Relaxed surfaces of TiCuSi (I4/mmm)

Miller indices refer to the conventional cell with roughly a = 3.6 Å, c = 12.9 Å. A slab's termination, or an adsorbate's site, needn't be the most stable one. Unless it was free, the lattice is the bulk crystal's, which may come from another functional.

A (112) slab (8 Cu, 8 Si and 8 Ti atoms), relaxed in RPBE:
24
Lattice="5.1256 0 0 0 7.0255 0 0 0 23.0102" pbc="T T F"
Si 0 0.668 7.287
Ti 2.563 1.156 7.778
Cu 1.25 5.683 7.921
Cu 3.875 5.683 7.921
Si 2.563 3.654 8.273
Ti 0 2.956 8.393
Si 2.563 6.71 9.805
Ti 0 0.271 9.951
Cu 1.287 4.669 10.282
Cu 3.839 4.669 10.282
Ti 2.563 2.142 10.635
Si 0 2.656 10.93
Si 0 5.785 12.08
Ti 2.563 6.3 12.375
Cu 1.287 3.773 12.728
Cu 3.839 3.773 12.728
Ti 0 1.145 13.059
Si 2.563 1.731 13.205
Ti 0 5.485 14.617
Si 2.563 4.788 14.737
Cu 1.25 2.758 15.089
Cu 3.875 2.758 15.089
Ti 2.563 0.26 15.232
Si 0 0.749 15.723

A (112) slab with H added as an adsorbate (16 Cu, 1 H, 16 Si and 16 Ti atoms), relaxed in RPBE with the first 24 atoms held:
49
Lattice="5.1256 7.0255 0 -5.1256 7.0255 0 0 0 23.0102" pbc="T T F"
Si 0 0.668 6.037
Si 0 7.693 6.037
Ti -2.563 8.181 6.528
Ti 2.563 8.181 6.528
Cu -3.875 5.683 6.671
Cu -1.25 5.683 6.671
Cu 1.25 5.683 6.671
Cu 3.875 5.683 6.671
Si -2.563 3.654 7.023
Si 2.563 3.654 7.023
Ti 0 2.956 7.143
Ti 0 9.982 7.143
Si -2.563 6.71 8.555
Si 2.563 6.71 8.555
Ti 0 0.271 8.701
Ti 0 7.297 8.701
Cu -1.287 4.669 9.032
Cu 1.287 4.669 9.032
Cu -1.287 11.694 9.032
Cu 1.287 11.694 9.032
Ti -2.563 9.167 9.385
Ti 2.563 9.167 9.385
Si 0 2.656 9.68
Si 0 9.682 9.68
Si 0.005 5.782 10.832
Si -0.006 12.807 10.832
Ti -2.563 6.301 11.115
Ti 2.563 6.313 11.109
Cu -1.296 3.783 11.46
Cu 1.28 3.757 11.521
Cu -1.28 10.782 11.521
Cu 1.295 10.808 11.46
Ti 0.008 1.151 11.822
Ti -0.009 8.177 11.822
Si -2.563 8.748 11.934
Si 2.562 8.771 11.956
Si 2.562 4.821 13.448
Ti -0.004 5.488 13.364
Ti 0.003 12.513 13.364
Si -2.563 4.802 13.482
Cu -1.233 2.776 13.829
Cu 1.232 9.802 13.829
Cu 1.283 2.758 13.953
Ti -2.564 7.335 13.997
Ti 2.562 7.295 13.971
Cu -1.285 9.783 13.953
Si -0.031 0.738 14.451
Si 0.03 7.764 14.451
H -2.564 9.109 14.928

A (112) slab with H added as an adsorbate (16 Cu, 1 H, 16 Si and 16 Ti atoms), relaxed in RPBE with the first 24 atoms held:
49
Lattice="5.1256 7.0255 0 -5.1256 7.0255 0 0 0 23.0102" pbc="T T F"
Si 0 0.668 6.037
Si 0 7.693 6.037
Ti -2.563 8.181 6.528
Ti 2.563 8.181 6.528
Cu -3.875 5.683 6.671
Cu -1.25 5.683 6.671
Cu 1.25 5.683 6.671
Cu 3.875 5.683 6.671
Si -2.563 3.654 7.023
Si 2.563 3.654 7.023
Ti 0 2.956 7.143
Ti 0 9.982 7.143
Si -2.563 6.71 8.555
Si 2.563 6.71 8.555
Ti 0 0.271 8.701
Ti 0 7.297 8.701
Cu -1.287 4.669 9.032
Cu 1.287 4.669 9.032
Cu -1.287 11.694 9.032
Cu 1.287 11.694 9.032
Ti -2.563 9.167 9.385
Ti 2.563 9.167 9.385
Si 0 2.656 9.68
Si 0 9.682 9.68
Si 0 5.779 10.847
Si 0 12.808 10.816
Ti -2.568 6.315 11.125
Ti 2.568 6.315 11.125
Cu -1.292 3.773 11.475
Cu 1.292 3.773 11.475
Cu -1.283 10.796 11.467
Cu 1.283 10.796 11.467
Ti 0 1.126 11.799
Ti 0 8.173 11.821
Si -2.579 8.779 11.971
Si 2.579 8.779 11.971
Ti 0 12.493 13.339
Ti 0 5.435 13.409
Si -2.588 4.79 13.458
Si 2.588 4.79 13.458
Cu -1.252 9.781 13.841
Cu 1.252 9.781 13.841
Cu -1.249 2.783 13.928
Cu 1.249 2.783 13.928
Ti -2.575 7.287 13.975
Ti 2.575 7.287 13.975
Si 0 0.704 14.477
H 0 3.816 14.536
Si 0 7.767 14.462

A (112) slab with H added as an adsorbate (16 Cu, 1 H, 16 Si and 16 Ti atoms), relaxed in RPBE with the first 24 atoms held:
49
Lattice="5.1256 7.0255 0 -5.1256 7.0255 0 0 0 23.0102" pbc="T T F"
Si 0 0.668 6.037
Si 0 7.693 6.037
Ti -2.563 8.181 6.528
Ti 2.563 8.181 6.528
Cu -3.875 5.683 6.671
Cu -1.25 5.683 6.671
Cu 1.25 5.683 6.671
Cu 3.875 5.683 6.671
Si -2.563 3.654 7.023
Si 2.563 3.654 7.023
Ti 0 2.956 7.143
Ti 0 9.982 7.143
Si -2.563 6.71 8.555
Si 2.563 6.71 8.555
Ti 0 0.271 8.701
Ti 0 7.297 8.701
Cu -1.287 4.669 9.032
Cu 1.287 4.669 9.032
Cu -1.287 11.694 9.032
Cu 1.287 11.694 9.032
Ti -2.563 9.167 9.385
Ti 2.563 9.167 9.385
Si 0 2.656 9.68
Si 0 9.682 9.68
Si -0.001 5.785 10.82
Si 0.004 12.816 10.831
Ti -2.562 6.305 11.13
Ti 2.561 6.307 11.127
Cu -1.304 10.819 11.44
Cu -1.296 3.768 11.469
Cu 1.282 3.774 11.478
Cu 1.28 10.797 11.484
Ti -0.004 1.149 11.814
Ti -0.016 8.173 11.81
Si -2.563 8.763 11.96
Si 2.553 8.757 11.976
Ti 0.006 5.453 13.338
Ti 0.011 12.515 13.364
Si -2.544 4.789 13.49
Si 2.573 4.81 13.48
Cu -1.221 2.765 13.835
Cu 1.277 2.769 13.841
Cu -1.209 9.844 13.766
Cu 1.277 9.78 13.855
Ti -2.499 7.278 13.991
Ti 2.642 7.289 14.022
Si 0.056 0.756 14.482
Si 0.059 7.758 14.471
H -1.228 7.954 15.422

A (112) slab with H added as an adsorbate (16 Cu, 1 H, 16 Si and 16 Ti atoms), relaxed in RPBE with the first 24 atoms held:
49
Lattice="5.1256 7.0255 0 -5.1256 7.0255 0 0 0 23.0102" pbc="T T F"
Si 0 0.668 6.037
Si 0 7.693 6.037
Ti -2.563 8.181 6.528
Ti 2.563 8.181 6.528
Cu -3.875 5.683 6.671
Cu -1.25 5.683 6.671
Cu 1.25 5.683 6.671
Cu 3.875 5.683 6.671
Si -2.563 3.654 7.023
Si 2.563 3.654 7.023
Ti 0 2.956 7.143
Ti 0 9.982 7.143
Si -2.563 6.71 8.555
Si 2.563 6.71 8.555
Ti 0 0.271 8.701
Ti 0 7.297 8.701
Cu -1.287 4.669 9.032
Cu 1.287 4.669 9.032
Cu -1.287 11.694 9.032
Cu 1.287 11.694 9.032
Ti -2.563 9.167 9.385
Ti 2.563 9.167 9.385
Si 0 2.656 9.68
Si 0 9.682 9.68
Si 0 5.799 10.832
Si 0 12.815 10.825
Ti -2.561 6.311 11.129
Ti 2.561 6.311 11.129
Cu -1.285 3.78 11.472
Cu 1.285 3.78 11.472
Cu -1.294 10.812 11.461
Cu 1.294 10.812 11.461
Ti 0 1.144 11.807
Ti 0 8.192 11.851
Si -2.568 8.766 11.949
Si 2.568 8.766 11.949
Ti 0 5.477 13.357
Ti 0 12.514 13.361
Si -2.561 4.789 13.481
Si 2.561 4.789 13.481
Cu -1.245 2.767 13.829
Cu 1.245 2.767 13.829
Cu -1.247 9.786 13.802
Cu 1.247 9.786 13.802
Ti -2.603 7.279 13.961
Ti 2.603 7.279 13.961
Si 0 0.754 14.484
Si 0 7.772 14.615
H 0 7.99 16.122
